Relaxed crystal structures

Nb4B3C2 (Cmcm), relaxed in r2SCAN:
{"group": "Cmcm", "cell": {"a": 3.24, "b": 37.634, "c": 3.141}, "sites": [["Nb", "4c", 0, 0.0358, 0.25], ["Nb", "4c", 0, 0.6618, 0.25], ["Nb", "4c", 0, 0.7807, 0.25], ["Nb", "4c", 0, 0.8946, 0.25], ["B", "4c", 0, 0.4398, 0.25], ["B", "4c", 0, 0.4882, 0.25], ["B", "4c", 0, 0.5856, 0.25], ["C", "4c", 0, 0.7201, 0.25], ["C", "4c", 0, 0.8382, 0.25]]}
